Relaxed structures: Fm-3m PbS(100) on Fm-3m MgSe(100)

4 cells of PbS(100) on 5 of MgSe(100), with [01-1] along [01-3]; the film is strained by +2.5% and +2.5% in the plane and −0.6% along its normal. The learned potential PET-MAD placed the film on the substrate, for up to three pairs of terminations. DFT then relaxed up to 6 Å on each side of the interface, with the rest of the substrate held and the rest of the film rigid, and the same atoms of each slab alone.

The interface (35 Mg, 32 Pb, 32 S and 35 Se atoms), relaxed in r2SCAN+rVV10:
134
Lattice="3.8544 7.7089 0 -7.7089 3.8544 0 0 0 53.76" pbc="T T F"
Se -1.921 1.92 6.757
Se -5.775 5.774 6.757
Se -1.921 5.774 6.757
Se 1.933 5.774 6.757
Se -1.921 9.629 6.757
Mg -3.849 3.851 6.97
Mg 0.005 3.851 6.97
Mg -3.849 7.705 6.97
Mg 0.005 7.705 6.97
Mg -3.849 11.56 6.97
Mg -1.926 1.928 9.494
Mg -5.781 5.783 9.494
Mg -1.926 5.783 9.494
Mg 1.928 5.783 9.494
Mg -1.926 9.637 9.494
Se -3.856 3.852 9.601
Se -0.002 3.852 9.601
Se -3.856 7.706 9.601
Se -0.002 7.706 9.601
Se 3.853 7.706 9.601
Mg 0 0 12.288
Se -1.927 1.927 12.288
Mg -3.854 3.854 12.288
Mg 0 3.854 12.288
Se -5.782 5.782 12.288
Se -1.927 5.782 12.288
Se 1.927 5.782 12.288
Mg -3.854 7.709 12.288
Mg 0 7.709 12.288
Se -1.927 9.636 12.288
Se 0 0 15.014
Mg -1.927 1.927 15.014
Se -3.854 3.854 15.014
Se 0 3.854 15.014
Mg -5.782 5.782 15.014
Mg -1.927 5.782 15.014
Mg 1.927 5.782 15.014
Se -3.854 7.709 15.014
Se 0 7.709 15.014
Mg -1.927 9.636 15.014
Mg 0 0 17.739
Se -1.927 1.927 17.739
Mg -3.854 3.854 17.739
Mg 0 3.854 17.739
Se -5.782 5.782 17.739
Se -1.927 5.782 17.739
Se 1.927 5.782 17.739
Mg -3.854 7.709 17.739
Mg 0 7.709 17.739
Se -1.927 9.636 17.739
Se -3.818 7.699 20.41
Se 0.001 7.713 20.414
Se 3.819 7.724 20.41
Mg -1.951 1.97 20.495
Se -0.013 3.836 20.514
Se -3.84 3.879 20.514
Mg -1.9 5.746 20.496
Mg 1.91 5.733 20.5
Mg -5.783 5.786 20.509
Mg -1.911 9.69 20.499
Mg -3.818 7.731 22.994
Mg 0 7.715 22.998
Mg 3.818 7.695 22.994
Se 1.946 5.741 23.194
Se -5.781 5.785 23.208
Se -1.944 9.687 23.193
Se -1.992 1.881 23.291
Se -1.861 5.839 23.291
Mg 0.009 3.751 23.435
Mg -3.859 3.967 23.407
S 0.031 3.238 26.166
S -3.868 4.516 26.18
Pb -6.495 3.671 26.306
Pb -5.049 7.936 26.305
Pb -2.841 1.897 26.438
Pb -0.996 5.857 26.437
S 1.788 6.682 26.53
S -1.766 8.779 26.531
S -6.688 3.887 29.102
S -4.854 7.702 29.099
Pb 0.017 2.971 29.224
Pb -3.864 4.798 29.214
S -2.873 1.968 29.295
S -0.959 5.768 29.293
Pb 1.934 6.772 29.252
Pb -1.92 8.705 29.253
Pb -2.884 1.951 32.245
S 0.007 2.915 32.245
Pb -6.738 3.879 32.245
S -3.847 4.842 32.245
Pb -0.956 5.806 32.245
S 1.935 6.77 32.245
Pb -4.811 7.733 32.245
S -1.92 8.697 32.245
S -2.884 1.951 35.2
Pb 0.007 2.915 35.2
S -6.738 3.879 35.2
Pb -3.847 4.842 35.2
S -0.956 5.806 35.2
Pb 1.935 6.77 35.2
S -4.811 7.733 35.2
Pb -1.92 8.697 35.2
Pb -2.884 1.951 38.154
S 0.007 2.915 38.154
Pb -6.738 3.879 38.154
S -3.847 4.842 38.154
Pb -0.956 5.806 38.154
S 1.935 6.77 38.154
Pb -4.811 7.733 38.154
S -1.92 8.697 38.154
S -2.884 1.951 41.108
Pb 0.007 2.915 41.108
S -6.738 3.879 41.108
Pb -3.847 4.842 41.108
S -0.956 5.806 41.108
Pb 1.935 6.77 41.108
S -4.811 7.733 41.108
Pb -1.92 8.697 41.108
Pb -2.88 1.948 44.207
S 0.024 2.878 44.241
Pb -6.735 3.876 44.207
S -3.83 4.805 44.241
Pb -0.953 5.803 44.207
S 1.951 6.732 44.241
Pb -4.808 7.73 44.207
S -1.903 8.66 44.241
S -2.852 1.831 46.965
Pb -0.029 3.016 46.993
S -6.706 3.758 46.965
Pb -3.883 4.943 46.993
S -0.925 5.686 46.965
Pb 1.899 6.871 46.993
S -4.779 7.613 46.965
Pb -1.956 8.798 46.993

The strained slab of Fm-3m PbS(100) alone (32 Pb and 32 S atoms), relaxed in r2SCAN+rVV10:
64
Lattice="3.8544 7.7089 0 -7.7089 3.8544 0 0 0 34.56" pbc="T T F"
Pb -2.812 2.08 6.963
S -0.111 2.758 7.002
Pb -6.871 3.944 6.967
S -3.653 4.79 7.001
Pb -1.087 5.872 6.961
S 2.126 6.719 7.001
Pb -4.737 7.863 6.964
S -2.042 8.541 6.999
S -2.893 1.91 9.728
S -6.698 3.855 9.729
S -0.915 5.783 9.727
S -4.822 7.694 9.726
Pb 0.005 2.923 9.763
Pb -3.848 4.845 9.765
Pb 1.931 6.777 9.763
Pb -1.918 8.704 9.762
Pb -2.885 1.961 12.851
S 0.006 2.925 12.851
Pb -6.739 3.888 12.851
S -3.848 4.852 12.851
Pb -0.958 5.815 12.851
S 1.933 6.779 12.851
Pb -4.812 7.743 12.851
S -1.921 8.706 12.851
S -2.885 1.961 15.805
Pb 0.006 2.925 15.805
S -6.739 3.888 15.805
Pb -3.848 4.852 15.805
S -0.958 5.815 15.805
Pb 1.933 6.779 15.805
S -4.812 7.743 15.805
Pb -1.921 8.706 15.805
Pb -2.885 1.961 18.759
S 0.006 2.925 18.759
Pb -6.739 3.888 18.759
S -3.848 4.852 18.759
Pb -0.958 5.815 18.759
S 1.933 6.779 18.759
Pb -4.812 7.743 18.759
S -1.921 8.706 18.759
S -2.885 1.961 21.713
Pb 0.006 2.925 21.713
S -6.739 3.888 21.713
Pb -3.848 4.852 21.713
S -0.958 5.815 21.713
Pb 1.933 6.779 21.713
S -4.812 7.743 21.713
Pb -1.921 8.706 21.713
Pb -2.882 1.958 24.812
S 0.023 2.887 24.847
Pb -6.736 3.885 24.812
S -3.832 4.815 24.847
Pb -0.954 5.812 24.812
S 1.95 6.742 24.847
Pb -4.809 7.74 24.812
S -1.904 8.669 24.847
S -2.853 1.841 27.571
Pb -0.03 3.026 27.599
S -6.707 3.768 27.571
Pb -3.884 4.953 27.599
S -0.926 5.695 27.571
Pb 1.898 6.88 27.599
S -4.78 7.622 27.571
Pb -1.957 8.807 27.599
